Relaxed structures: amorphous Ge34Ga24Se42

A learned potential made each cell by melting and quenching, and DFT then relaxed it at 0 K.

A cell of the glass, with its volume free (24 Ga, 34 Ge and 42 Se atoms), relaxed in r2SCAN+rVV10:
100
Lattice="13.5766 0 0 0 13.5766 0 0 0 13.5766" pbc="T T T"
Se 2.463 6.48 0.041
Ga 4.312 8.138 0.177
Se 12.934 12.752 0.267
Ge 10.446 13.121 0.533
Se 12.406 2.42 0.708
Se 7.432 2.118 0.842
Se 6.63 11.784 0.833
Ge 11.637 8.01 1.145
Se 2.622 11.788 1.086
Se 10.043 10.846 1.173
Ge 4.012 0.173 1.528
Se 2.326 1.878 1.582
Ge 12.679 5.871 1.685
Ge 6.634 6.143 2.157
Ge 1.361 6.694 2.245
Se 8.822 7.172 2.385
Ga 10.291 1.096 2.452
Ge 4.378 8.84 2.501
Ge 7.382 3.769 2.573
Ge 6.255 10.354 2.759
Ge 2.615 10.432 3.02
Ge 9.745 3.341 3.371
Se 2.905 5.267 3.392
Ge 0.774 8.87 3.394
Ga 5.714 0.401 3.492
Ge 11.823 8.916 3.474
Ge 8.167 9.139 3.648
Ge 10.117 10.628 3.551
Se 8.222 13.568 3.607
Ge 11.552 5.064 3.678
Ga 4.819 6.83 3.815
Se 12.146 0.298 3.914
Se 5.451 2.832 3.924
Se 2.37 0.25 4.658
Se 13.383 3.891 4.67
Ge 5.677 11.809 4.744
Ge 11.247 7.091 5.084
Ge 3.243 11.645 5.086
Ga 11.077 12.125 5.224
Ga 12.151 2.084 5.57
Se 1.639 8.192 5.569
Se 9.772 2.845 5.782
Ge 7.374 8.379 5.827
Ga 8.43 0.752 5.864
Se 13.152 11.231 6.007
Ga 2.798 5.723 6.161
Ge 5.384 6.898 6.304
Ga 5.502 2.892 6.442
Se 6.932 4.886 6.517
Ge 13.09 7.64 6.613
Ge 6.831 10.642 6.684
Ga 2.117 1.18 6.845
Ge 9.518 7.647 6.793
Se 6.389 0.782 7.157
Se 9.881 12.945 7.183
Se 3.319 3.201 7.35
Ge 2.752 11.03 7.471
Se 13.351 1.642 7.628
Ge 12.593 9.765 7.81
Ga 8.886 5.569 7.874
Se 0.266 5.928 8.176
Se 4.967 10.332 8.317
Ge 10.227 9.339 8.53
Ga 8.453 11.22 8.507
Se 3.07 13.22 8.506
Ge 12.504 13.075 8.746
Ge 1.183 9.757 8.972
Se 10.177 4.061 9.117
Se 3.827 6.448 9.543
Ga 11.889 5.596 9.699
Ga 1.68 7.465 9.659
Ge 5.931 0.615 9.894
Se 7.479 7.84 9.934
Ga 5.117 8.361 9.878
Ga 1.07 13.206 9.945
Se 11.223 7.819 10.418
Se 11.279 0.955 10.552
Se 7.324 2.556 10.57
Ge 7.621 12.35 10.591
Se 1.276 1.769 11.143
Se 1.394 11.018 11.087
Se 10.704 10.756 11.31
Se 13.389 4.952 11.51
Ga 9.739 12.948 11.73
Ga 0.827 7.243 11.926
Se 4.513 9.742 11.858
Ga 9.401 2.477 12.224
Se 4.223 4.057 12.32
Ge 7.795 8.327 12.294
Ge 6.804 10.632 12.317
Ga 12.809 10.902 12.299
Ga 12.887 1.136 12.374
Se 4.599 0.347 12.649
Ga 5.935 2.509 12.555
Ge 10.102 7.512 12.727
Ga 2.917 2.173 12.898
Se 9.693 5.132 12.907
Se 6.252 6.611 13.239
Ga 11.978 4.551 13.42
Se 13.568 8.971 13.543

A cell of the glass, with its volume free (24 Ga, 34 Ge and 42 Se atoms), relaxed in r2SCAN+rVV10:
100
Lattice="13.5135 0 0 0 13.5135 0 0 0 13.5135" pbc="T T T"
Ge 7.031 12.859 0.01
Se 10.864 12.801 0.065
Se 12.542 2.351 0.188
Ga 7.042 6.047 0.23
Ge 4.587 12.563 0.328
Se 2.747 2.128 0.684
Ga 5.053 2.984 0.928
Ge 3.021 6.481 0.932
Se 9.314 9.465 0.945
Se 8.939 2.922 1.042
Ga 8.945 11.884 1.178
Se 0.978 5.432 1.498
Se 5.106 5.275 1.673
Ge 2.031 10.221 1.826
Ge 10.936 5.673 1.855
Ge 11.881 12.614 2.21
Se 8.459 6.133 2.28
Se 11.873 7.815 2.327
Se 6.03 1.501 2.621
Ge 3.235 8.232 2.581
Ge 3.514 12.061 2.565
Ge 13.227 10.505 2.723
Ge 8.164 8.498 3.011
Ga 5.567 8.601 3.319
Ge 11.99 1.535 3.432
Ge 8.211 2.275 3.367
Se 9.827 11.788 3.466
Ge 11.26 3.983 3.644
Se 0.895 1.781 3.707
Se 5.361 11.07 3.83
Se 3.205 4.378 4.239
Ga 13.109 7.286 4.29
Ga 2.009 13.141 4.418
Ge 1.929 7.784 4.542
Ga 9.161 0.334 4.59
Ge 9.171 4.037 4.937
Ge 0.404 11.364 4.97
Ga 1.2 3.641 5.224
Ga 9.41 7.983 5.217
Se 12.678 5.019 5.317
Ge 7.761 6.016 5.376
Ge 3.318 6.247 5.718
Se 5.314 7.69 5.73
Se 11.737 8.646 5.81
Ge 2.172 9.843 5.773
Se 11.212 0.958 5.857
Se 5.873 3.167 5.867
Se 7.35 12.846 5.885
Ge 11.543 11.233 5.977
Ge 4.61 10.381 6.201
Se 3.733 13.184 6.472
Ga 5.87 1.011 6.784
Ge 9.982 2.89 7.087
Se 8.776 9.405 7.256
Se 1.595 3.108 7.591
Ga 2.54 5.398 7.859
Se 7.973 5.602 7.938
Ge 1.129 9.275 7.895
Ga 7.912 11.606 8.02
Ga 6.04 3.997 8.084
Ge 12.702 10.763 8.117
Se 0.239 13.08 8.19
Se 11.825 6.577 8.415
Ga 2.633 12.665 8.573
Ga 8.846 1.374 8.745
Ga 7.652 7.905 8.713
Se 9.868 12.753 8.747
Ge 0.796 6.966 8.779
Ge 11.23 4.189 9.039
Se 6.416 1.58 9.087
Se 4.348 5.015 9.393
Se 5.528 8.797 9.375
Ga 13.464 3.256 9.531
Se 2.52 10.436 9.55
Ge 5.912 11.368 9.555
Se 3.078 1.014 10.129
Ge 0.559 0.899 10.256
Se 11.986 10.326 10.438
Ga 11.362 7.877 10.495
Se 8.921 7.755 10.864
Se 9.603 1.813 11.102
Se 1.5 4.218 11.185
Ge 9.731 4.279 11.156
Ga 0.889 6.617 11.182
Ge 5.212 7.091 11.246
Ge 7.208 5.072 11.441
Ga 0.77 10.651 11.368
Se 7.705 11.526 11.487
Se 5.898 2.924 12.154
Ge 2.908 7.427 12.189
Se 4.249 10.787 12.278
Se 0.621 13 12.273
Se 12.395 7.033 12.411
Ga 3.022 0.341 12.525
Ga 7.933 9.342 12.48
Ga 7.825 1.556 12.798
Ge 2.265 9.657 12.999
Ge 10.95 4.128 13.393
Se 6.037 8.3 13.441
Ga 0.985 3.658 13.485

A cell of the glass, with its volume free (24 Ga, 34 Ge and 42 Se atoms), relaxed in r2SCAN+rVV10:
100
Lattice="13.6327 0 0 0 13.6327 0 0 0 13.6327" pbc="T T T"
Ga 7.499 11.968 0.155
Ga 13.072 11.882 0.602
Ge 9.792 2.872 0.735
Ge 7.306 3.082 0.847
Ga 6.675 5.377 0.758
Ge 3.63 13.158 0.752
Se 4.286 6.085 0.934
Ge 3.349 3.778 1.131
Ge 10.389 6.437 1.226
Se 9.307 12.905 1.424
Se 0.987 4.279 1.694
Se 6.596 10.342 1.802
Se 8.073 7.066 1.935
Ge 11.455 8.621 1.858
Se 12.009 1.221 2.123
Se 0.065 7.736 2.281
Se 3.508 9.311 2.518
Ge 4.522 11.466 2.525
Se 2.537 0.67 2.737
Ga 0.501 2.056 2.66
Ge 6.649 2.043 3.028
Ga 8.523 11.333 3.007
Se 0.134 11.758 3.037
Ga 4.225 2.451 3.101
Se 10.846 4.901 3.066
Ga 1.295 9.641 3.224
Se 10.353 9.758 3.811
Ga 8.75 5.724 3.937
Se 6.859 4.22 4.334
Ge 0.758 6.468 4.405
Ge 8.307 0.985 4.725
Ga 11.947 11.479 4.68
Ga 4.972 12.02 4.91
Se 0.524 2.723 5.008
Se 7.593 12.181 5.028
Se 3.723 3.348 5.397
Se 1.204 8.793 5.508
Se 11.226 13.591 5.481
Ge 12.261 5.713 5.745
Se 5.059 6.976 5.737
Se 2.617 12.973 5.848
Ge 9.91 6.579 5.945
Ge 11.937 3.149 6.167
Ga 3.457 8.579 6.336
Ga 2.241 1.663 6.411
Ga 5.925 3.359 6.499
Se 6.606 1.041 6.661
Se 4.838 10.532 6.862
Se 12.864 10.849 6.89
Se 9.687 8.786 6.973
Ga 11.27 12.564 7.658
Se 8.395 5.664 7.783
Se 13.247 6.85 7.774
Ga 11.933 8.89 7.979
Ga 3.331 12.094 7.971
Ga 5.255 6.79 8.136
Se 9.825 2.217 8.218
Se 9.041 11.855 8.404
Ge 13.103 3.214 8.5
Se 2.964 7.614 8.598
Ga 8.075 0.567 8.726
Ge 5.572 4.415 8.71
Ge 1.704 2.143 8.811
Se 3.067 4.236 8.805
Se 6.629 8.741 8.88
Se 4.649 0.069 9.138
Ge 8.816 7.741 9.065
Ga 9.148 4.082 9.644
Se 1.714 11.068 9.625
Ge 12.939 5.34 9.664
Se 12.414 13.286 9.661
Ge 11.616 1.902 10.061
Se 11.824 9.413 10.236
Ga 2.499 8.893 10.586
Ge 6.932 3.744 10.736
Ge 10.759 5.535 10.765
Ga 6.106 10.04 10.893
Ge 9.91 11.81 10.857
Ge 4.994 12.244 10.982
Ge 8.384 0.204 11.137
Ga 2.089 1.269 11.138
Ge 3.1 4.876 11.164
Ge 10.119 7.922 11.219
Ge 0.85 5.71 11.515
Ge 2.587 12.501 11.457
Se 7.048 5.986 11.913
Ga 4.653 6.51 12.097
Ge 10.109 1.665 12.16
Se 0.952 7.978 12.17
Se 4.368 8.938 12.189
Se 8.137 10.222 12.152
Se 0.004 1.97 12.335
Ge 3.524 2.818 12.454
Ge 6.341 13.606 12.456
Ge 5.922 2.358 12.579
Ge 10.876 4.705 13.09
Ga 13.331 4.326 13.217
Ge 12.028 0.388 13.447
Se 1.845 11.455 13.55
Se 11.692 10 13.609

A cell of the glass, with its volume free (24 Ga, 34 Ge and 42 Se atoms), relaxed in r2SCAN+rVV10:
100
Lattice="13.5974 0 0 0 13.5974 0 0 0 13.5974" pbc="T T T"
Ge 10.279 1.179 0.225
Se 0.876 4.512 0.26
Se 13.1 9.523 0.277
Ga 1.942 13.525 0.394
Se 5.73 11.318 0.584
Ge 10.351 3.582 0.659
Se 6.461 7.972 0.708
Ge 7.886 0.593 0.832
Se 3.966 1.113 0.812
Ga 2.642 6.064 0.79
Ge 9.291 10.641 0.844
Ge 8.935 8.241 0.903
Se 0.187 1.262 1.345
Ga 11.616 11.135 1.489
Se 2.199 11.451 1.712
Ga 12.39 4.408 1.768
Se 4.326 4.648 1.846
Ge 11.604 13.577 1.862
Ge 7.686 11.999 2.041
Ga 4.313 12.686 2.001
Se 2.038 8.028 2.081
Ga 6.008 6.333 2.446
Ga 13.209 8.431 2.401
Se 7.011 2.262 2.484
Ga 9.16 3.498 2.804
Se 11.849 6.556 3.035
Ga 9.472 7.383 3.094
Ge 1.298 2.019 3.407
Se 7.946 5.552 3.639
Se 12.557 10.401 3.744
Se 13.001 3.427 3.936
Ga 3.07 3.961 3.903
Ga 1.122 11.597 3.865
Ge 10.448 0.544 4.028
Se 5.193 7.883 4.141
Ga 2.781 7.643 4.348
Ge 7.108 10.893 4.286
Se 4.919 12.701 4.283
Ga 6.081 1.179 4.435
Se 9.271 9.087 4.743
Ge 10.351 2.871 4.884
Se 1.178 0.134 5.006
Ge 8.787 12.614 5.231
Se 2.043 5.625 5.265
Se 2.4 9.932 5.335
Se 4.48 2.71 5.476
Se 12.657 8.051 6.066
Ge 11.818 13.592 6.15
Ge 6.049 6.781 6.209
Se 7.334 0.653 6.435
Ge 8.318 2.981 6.482
Ge 6.098 4.234 6.582
Se 9.436 5.966 6.735
Ge 8.164 8.112 6.769
Ga 0.694 9.471 7.07
Se 10.193 12.014 7.063
Se 6.031 10.911 7.504
Se 1.755 3.057 7.714
Se 4.241 7.35 7.685
Ge 3.63 11.476 7.679
Ge 11.778 1.957 7.835
Ge 13.014 6.468 7.796
Ge 13.188 4.036 7.989
Se 13.568 11.629 7.966
Ge 9.535 2.793 8.636
Ge 10.725 6.447 8.696
Se 10.198 8.952 8.842
Se 5.44 4.119 8.943
Ga 5.377 9.111 8.883
Se 3.572 0.246 9.002
Ge 1.135 7.859 8.963
Ga 3.026 4.214 9.377
Ga 12.067 10.519 9.463
Se 3.398 10.082 9.926
Se 8.789 0.899 10.015
Ge 12.734 1.542 10.142
Ga 5.158 1.901 10.198
Ge 10.166 4.554 10.245
Se 6.984 7.653 10.177
Ga 1.565 1.113 10.327
Ge 12.584 4.003 10.409
Ge 2.157 6.207 10.497
Se 13.542 9.082 10.708
Se 7.198 11.487 10.722
Ge 9.089 8.63 11.002
Ga 3.77 12.266 10.993
Ga 10.828 0.68 11.447
Se 3.066 2.737 11.406
Se 11.239 11.78 11.405
Ge 0.126 5.671 11.831
Se 1.476 12.624 11.825
Ge 7.024 1.505 11.879
Ge 9.061 10.863 12.013
Ge 5.841 12.841 12.2
Ga 6.036 6.654 12.25
Se 3.569 7.148 12.319
Ga 12.337 7.681 12.37
Ga 9.195 4.798 12.473
Ge 9.976 7.092 12.634
Se 6.786 4.478 12.67

A cell of the glass, with its volume free (24 Ga, 34 Ge and 42 Se atoms), relaxed in r2SCAN+rVV10:
100
Lattice="13.6149 0 0 0 13.6149 0 0 0 13.6149" pbc="T T T"
Ga 13.556 1.805 0.039
Ge 10.177 8.896 0.132
Ge 4.277 9.845 0.705
Ga 3.944 0.615 0.766
Se 10.024 4.921 0.807
Ge 11.446 6.828 0.813
Ge 0.713 9.966 0.955
Ge 1.287 7.487 1.12
Ge 8.076 13.09 1.075
Se 0.552 3.899 1.22
Ge 3.773 7.518 1.209
Ge 12.392 0.361 1.619
Ge 5.854 13.321 1.848
Se 8.092 7.983 2.078
Se 7.285 3.632 2.294
Se 2.341 1.019 2.485
Ge 4.762 11.309 2.554
Se 10.726 1.825 2.663
Ga 6.932 6.062 3.003
Ga 12.49 3.8 3.065
Se 3.52 4.294 3.151
Ge 4.55 6.467 3.248
Se 11.742 7.548 3.17
Ge 0.874 10.97 3.172
Ga 9.288 13.477 3.176
Ga 12.57 12.312 3.371
Ge 0.547 7.001 3.496
Ga 2.784 12.462 3.451
Se 10.339 11.316 3.698
Ge 5.479 3.069 3.893
Ge 10.636 5.365 3.873
Ga 5.746 0.577 4.113
Se 6.266 10.222 4.073
Ga 1.031 9.136 4.653
Se 0.355 2.954 4.886
Se 8.067 0.176 5.281
Ga 0.552 5.333 5.323
Se 7.77 5.862 5.326
Se 13.274 13.473 5.421
Ge 4.232 7.464 5.48
Se 3.972 13.228 5.609
Ge 11.795 1.881 5.836
Ga 9.126 11.542 5.861
Se 3.089 9.5 5.969
Ga 5.094 11.106 5.961
Ge 6.406 3.871 6.093
Se 12.685 9.662 6.153
Se 11.782 5.717 6.331
Ge 2.541 6.078 6.531
Ga 6.449 7.539 6.558
Ge 7.965 9.545 6.824
Se 3.809 4.061 6.859
Ga 12.742 11.906 7.156
Se 8.947 3.364 7.594
Ga 11.94 7.913 7.627
Se 10.494 12.309 7.928
Ge 1.41 1.395 7.995
Se 6.316 10.883 8.027
Ga 11.045 4.176 8.28
Se 12.497 2.153 8.41
Se 9.694 8.546 8.499
Ga 2.102 7.093 8.667
Se 0.912 12.592 8.69
Ga 4.832 4.776 8.909
Se 6.426 6.605 8.865
Se 5.799 2.508 9.12
Se 13.406 7.156 9.334
Se 2.942 9.246 9.416
Ga 10.679 10.495 9.731
Ge 8.181 2.779 9.873
Se 10.975 5.49 10.345
Se 2.065 2.149 10.358
Ga 11.295 0.889 10.525
Se 3.188 5.689 10.452
Ge 8.777 0.413 10.644
Ge 4.759 7.762 10.639
Ge 13.149 12.895 10.736
Se 4.713 12.851 10.836
Ga 4.451 1.56 10.897
Ge 12.906 10.438 10.928
Se 8.717 11.363 11.024
Ge 13.199 4.493 11.112
Ge 1.317 8.873 11.287
Se 7.238 4.498 11.697
Se 8.888 7.808 11.892
Ge 1.208 0.523 11.999
Se 11.766 2.693 12.219
Ga 9.369 5.423 12.196
Ge 3.124 12.803 12.626
Se 6.218 10.002 12.835
Ge 2.426 10.508 12.862
Se 8.574 1.275 13.116
Se 4.426 2.69 13.096
Se 5.195 6.268 13.33
Ge 12.199 10.378 13.301
Ge 13.55 5.868 13.398
Ga 6.793 2.965 13.542
Ge 8.536 10.955 13.459
Se 11.27 12.627 13.456
Ga 7.016 7.814 13.558

A cell of the glass, with its volume free (24 Ga, 34 Ge and 42 Se atoms), relaxed in r2SCAN+rVV10:
100
Lattice="13.5636 0 0 0 13.5636 0 0 0 13.5636" pbc="T T T"
Se 11.134 5.951 0.026
Ga 12.371 3.844 0.063
Se 10.591 12.306 0.159
Se 7.539 1.669 0.408
Ge 8.995 4.773 0.7
Ge 2.89 5.711 0.717
Ge 12.598 8.231 0.692
Se 0.438 10.741 0.834
Ge 5.028 6.933 0.925
Se 8.67 9.233 1.085
Ge 3.925 8.938 1.685
Ga 0.923 6.962 1.912
Ge 8.42 6.795 1.983
Se 11.689 2.863 2.076
Se 5.33 10.837 2.213
Ga 3.4 4.064 2.421
Se 1.898 2.173 2.641
Ga 10.728 11.543 2.577
Ge 4.595 1.103 2.652
Se 5.585 3.242 2.821
Ge 11.421 9.139 2.8
Se 8.491 12.439 2.885
Se 6.23 6.67 2.993
Ga 7.55 10.103 3.133
Se 12.474 13.065 3.436
Ga 13.527 3.332 3.478
Se 2.553 8.18 3.507
Ge 9.631 7.75 3.898
Se 2.362 12.247 4.011
Se 8.625 2.855 4.145
Se 0.507 5.648 4.124
Ge 3.007 5.727 4.27
Ga 4.659 11.559 4.4
Ga 8.2 0.555 4.641
Se 12.895 9.165 4.701
Ga 0.118 11.346 4.732
Se 5.714 0.169 4.869
Ge 7.566 8.602 5.108
Se 10.775 6.205 5.528
Ga 11.991 0.381 5.668
Se 12.477 2.77 5.712
Ga 10.161 3.721 5.753
Se 2.644 1.998 6.016
Se 6.308 4.915 6.221
Se 9.374 9.99 6.22
Se 5.34 10.256 6.29
Ga 2.302 13.228 6.265
Se 9.657 0.154 6.578
Ge 4.175 5.931 6.563
Se 1.904 9.353 6.686
Se 13.557 12.509 6.913
Ga 3.992 8.325 7.089
Ga 10.105 7.816 7.306
Ge 4.025 12.049 7.725
Ge 8.703 11.787 7.792
Se 6.084 1.81 7.984
Ge 3.679 2.31 8.105
Se 9.423 3.329 8.059
Ga 0.532 8.039 8.058
Ge 6.263 12.958 8.33
Ga 7.463 4.787 8.351
Ge 3.166 4.764 8.478
Se 11.875 8.816 8.622
Se 13.197 1.814 8.747
Se 8.345 7.08 8.776
Ge 0.96 5.806 8.911
Se 5.081 8.89 9.326
Se 2.753 0.503 9.447
Ge 13.038 4.006 9.643
Ge 3.523 10.701 9.753
Ga 10.654 4.38 9.939
Ga 9.779 11.773 10.049
Se 1.349 9.725 10.133
Se 12.202 12.129 10.401
Ge 4.407 5.08 10.507
Se 8.792 0.336 10.584
Ge 6.699 4.253 10.673
Ge 6.37 13.525 10.735
Ga 12.592 0.979 10.823
Ge 9.785 6.5 10.786
Se 8.918 9.745 10.824
Ge 4.324 7.414 11.106
Ge 0.28 6.552 11.235
Ge 11.714 8.123 11.251
Ga 2.833 0.37 11.847
Ga 6.27 2.163 11.936
Se 10.931 2.494 11.927
Ge 0.507 4.205 11.93
Ge 2.072 8.119 11.851
Ge 3.726 11.609 12.081
Ge 7.893 5.797 12.201
Ge 2.91 4.286 12.28
Ge 6.272 7.615 12.518
Ga 7.341 9.761 12.591
Se 6.091 11.92 12.658
Se 0.526 0.667 12.75
Ga 12.808 12.116 12.795
Ga 9.424 0.783 12.914
Se 3.976 2.163 13.018
Ge 2.509 9.906 13.482
